Relaxed structures: Fm-3m Ac(100) on Fm-3m Cu(100)

2 cells of Ac(100) on 5 of Cu(100), with [010] along [01-3]; the film is strained by −0.2% and −0.2% in the plane and +0.2% along its normal. The learned potential PET-MAD placed the film on the substrate, for up to three pairs of terminations. DFT then relaxed up to 6 Å on each side of the interface, with the rest of the substrate held and the rest of the film rigid, and the same atoms of each slab alone.

The interface (Ac10Cu35), relaxed in r2SCAN+rVV10:
45
Lattice="2.5239 5.0479 0 -5.0479 2.5239 0 0 0 38.4" pbc="T T F"
Cu -2.524 2.523 7.236
Cu 0 2.523 7.236
Cu -2.524 5.047 7.236
Cu 0 5.047 7.236
Cu -2.524 7.57 7.236
Cu -1.263 1.261 8.954
Cu -3.787 3.784 8.954
Cu -1.263 3.784 8.954
Cu 1.261 3.784 8.954
Cu -1.263 6.308 8.954
Cu 0.001 0.001 10.731
Cu -2.523 2.525 10.731
Cu 0.001 2.525 10.731
Cu -2.523 5.049 10.731
Cu 0.001 5.049 10.731
Cu -1.262 1.262 12.485
Cu -3.786 3.786 12.485
Cu -1.262 3.786 12.485
Cu 1.262 3.786 12.485
Cu -1.262 6.31 12.485
Cu -0.004 0.002 14.272
Cu -2.52 2.522 14.273
Cu 0.004 2.527 14.265
Cu -2.523 5.048 14.262
Cu -0.003 5.045 14.266
Cu -1.262 1.261 16.04
Cu -3.77 3.821 16.015
Cu -1.279 6.274 16.018
Cu -1.235 3.778 16.066
Cu 1.239 3.793 16.068
Cu -2.558 2.484 17.697
Cu -5.014 2.567 17.703
Cu -2.522 5.043 17.827
Cu 0.023 2.513 17.905
Cu -0.022 5.059 17.912
Ac -1.866 3.153 20.359
Ac 1.878 4.347 20.353
Ac 0.639 1.867 23.288
Ac -0.625 5.629 23.286
Ac -1.886 3.118 26.089
Ac 1.9 4.38 26.089
Ac 0.638 1.863 28.775
Ac -0.624 5.649 28.775
Ac -1.889 3.128 31.383
Ac 1.897 4.39 31.383

The strained slab of Fm-3m Ac(100) alone (Ac10), relaxed in r2SCAN+rVV10:
10
Lattice="2.5239 5.0479 0 -5.0479 2.5239 0 0 0 24" pbc="T T F"
Ac -1.878 3.101 6.564
Ac 1.908 4.363 6.564
Ac 0.646 1.839 9.236
Ac -0.616 5.624 9.236
Ac -1.878 3.099 11.987
Ac 1.908 4.361 11.987
Ac 0.646 1.845 14.673
Ac -0.616 5.631 14.673
Ac -1.881 3.11 17.28
Ac 1.905 4.372 17.28
